Relaxed surfaces of Mo3N2 (R-3m)

Miller indices refer to the conventional cell with roughly a = 2.9 Å, c = 23.9 Å. A slab's termination, or an adsorbate's site, needn't be the most stable one. Unless it was free, the lattice is the bulk crystal's, which may come from another functional.

A (10-11) slab (9 Mo and 6 N atoms), relaxed in r2SCAN:
15
Lattice="2.8508 0 0 -1.4254 8.0022 0 0 0 20.8296" pbc="T T F"
N 0 6.54 7.463
Mo 0 2.87 7.766
Mo 1.425 7.919 8.109
Mo 1.425 5.216 8.215
N 1.425 1.514 8.498
N 1.425 6.711 9.81
Mo 1.426 3.062 10.092
Mo 1.425 0.254 10.415
Mo 0 5.448 10.737
N 0 1.799 11.02
N 0 6.996 12.332
Mo 0 3.294 12.614
Mo 0 0.591 12.721
Mo 1.425 5.64 13.064
N 1.426 1.97 13.366

A (10-11) slab with H added as an adsorbate (1 H, 18 Mo and 12 N atoms), relaxed in r2SCAN with the first 16 atoms held:
31
Lattice="5.7016 0 0 -1.4254 8.0022 0 0 0 20.8296" pbc="T T F"
N 0 6.54 6.213
N 2.85 6.54 6.213
Mo 0 2.87 6.516
Mo 2.851 2.87 6.516
Mo 1.425 7.919 6.859
Mo 4.276 7.919 6.859
Mo 1.425 5.216 6.965
Mo 4.276 5.216 6.965
N 1.425 1.514 7.248
N 4.276 1.514 7.248
N 1.425 6.711 8.56
N 4.276 6.711 8.56
Mo 1.426 3.062 8.842
Mo 4.276 3.062 8.842
Mo 1.425 0.254 9.165
Mo 4.276 0.254 9.165
Mo -0.002 5.45 9.479
Mo 2.849 5.443 9.484
N 0.004 1.819 9.792
N 2.848 1.797 9.769
N -0.002 7.013 11.048
N 2.856 6.97 11.061
Mo 0.009 3.299 11.343
Mo 2.847 3.305 11.372
Mo -0.051 0.587 11.494
Mo 2.896 0.596 11.474
Mo 1.407 5.673 11.839
Mo 4.299 5.67 11.837
N 1.442 1.956 12.104
N 4.264 1.996 12.134
H 0.007 4.71 12.805

A (10-11) slab with H added as an adsorbate (1 H, 18 Mo and 12 N atoms), relaxed in r2SCAN with the first 16 atoms held:
31
Lattice="5.7016 0 0 -1.4254 8.0022 0 0 0 20.8296" pbc="T T F"
N 0 6.54 6.213
N 2.85 6.54 6.213
Mo 0 2.87 6.516
Mo 2.851 2.87 6.516
Mo 1.425 7.919 6.859
Mo 4.276 7.919 6.859
Mo 1.425 5.216 6.965
Mo 4.276 5.216 6.965
N 1.425 1.514 7.248
N 4.276 1.514 7.248
N 1.425 6.711 8.56
N 4.276 6.711 8.56
Mo 1.426 3.062 8.842
Mo 4.276 3.062 8.842
Mo 1.425 0.254 9.165
Mo 4.276 0.254 9.165
Mo 0 5.433 9.48
Mo 2.852 5.439 9.483
N 0 1.829 9.769
N 2.851 1.797 9.776
N 0.022 6.969 11.004
N 2.829 6.981 11.018
Mo -0.01 3.255 11.362
Mo 2.842 3.286 11.377
Mo 0.017 0.519 11.537
Mo 2.831 0.586 11.46
Mo 1.431 5.626 11.789
Mo 4.278 5.704 11.84
N 1.43 1.952 12.12
N 4.267 1.952 12.113
H 4.291 7.267 12.994

A (10-11) slab with H added as an adsorbate (1 H, 18 Mo and 12 N atoms), relaxed in r2SCAN with the first 16 atoms held:
31
Lattice="5.7016 0 0 -1.4254 8.0022 0 0 0 20.8296" pbc="T T F"
N 0 6.54 6.213
N 2.85 6.54 6.213
Mo 0 2.87 6.516
Mo 2.851 2.87 6.516
Mo 1.425 7.919 6.859
Mo 4.276 7.919 6.859
Mo 1.425 5.216 6.965
Mo 4.276 5.216 6.965
N 1.425 1.514 7.248
N 4.276 1.514 7.248
N 1.425 6.711 8.56
N 4.276 6.711 8.56
Mo 1.426 3.062 8.842
Mo 4.276 3.062 8.842
Mo 1.425 0.254 9.165
Mo 4.276 0.254 9.165
Mo 0 5.445 9.468
Mo 2.852 5.453 9.472
N -0.018 1.796 9.793
N 2.868 1.795 9.791
N 0.003 6.954 11.017
N 2.848 7.022 11.072
Mo 0.007 3.34 11.356
Mo 2.837 3.322 11.36
Mo 0.137 0.557 11.499
Mo 2.722 0.561 11.491
Mo 1.45 5.63 11.79
Mo 4.26 5.664 11.812
N 1.421 2.023 12.14
N 4.279 1.931 12.252
H 4.284 2.026 13.266

A (10-11) slab (18 Mo and 12 N atoms), relaxed in HSE06+D4 with the first 16 atoms held:
30
Lattice="5.7016 0 0 -1.4254 8.0022 0 0 0 20.8296" pbc="T T F"
N 0 6.54 6.213
N 2.85 6.54 6.213
Mo 0 2.87 6.516
Mo 2.851 2.87 6.516
Mo 1.425 7.919 6.859
Mo 4.276 7.919 6.859
Mo 1.425 5.216 6.965
Mo 4.276 5.216 6.965
N 1.425 1.514 7.248
N 4.276 1.514 7.248
N 1.425 6.711 8.56
N 4.276 6.711 8.56
Mo 1.426 3.062 8.842
Mo 4.276 3.062 8.842
Mo 1.425 0.254 9.165
Mo 4.276 0.254 9.165
Mo 0.003 5.465 9.464
Mo 2.853 5.465 9.464
N 0 1.802 9.733
N 2.851 1.802 9.733
N 0 7.01 11.05
N 2.851 7.01 11.05
Mo -0.003 3.291 11.302
Mo 2.848 3.291 11.302
Mo 0 0.609 11.409
Mo 2.851 0.609 11.409
Mo 1.425 5.635 11.755
Mo 4.276 5.635 11.755
N 1.426 1.98 12.042
N 4.277 1.98 12.042

A (10-11) slab with H added as an adsorbate (1 H, 18 Mo and 12 N atoms), relaxed in HSE06+D4 with the first 16 atoms held:
31
Lattice="5.7016 0 0 -1.4254 8.0022 0 0 0 20.8296" pbc="T T F"
N 0 6.54 6.213
N 2.85 6.54 6.213
Mo 0 2.87 6.516
Mo 2.851 2.87 6.516
Mo 1.425 7.919 6.859
Mo 4.276 7.919 6.859
Mo 1.425 5.216 6.965
Mo 4.276 5.216 6.965
N 1.425 1.514 7.248
N 4.276 1.514 7.248
N 1.425 6.711 8.56
N 4.276 6.711 8.56
Mo 1.426 3.062 8.842
Mo 4.276 3.062 8.842
Mo 1.425 0.254 9.165
Mo 4.276 0.254 9.165
Mo 0 5.465 9.426
Mo 2.852 5.458 9.454
N 2.849 1.807 9.744
N 0.005 1.815 9.762
N -0.003 7.024 10.956
N 2.86 6.953 11.011
Mo 0.002 3.313 11.28
Mo 2.818 3.284 11.322
Mo 2.939 0.593 11.423
Mo 5.591 0.606 11.452
Mo 4.344 5.684 11.747
Mo 1.374 5.686 11.751
N 1.448 1.963 12.028
N 4.263 2.021 12.073
H 0.018 4.695 12.727
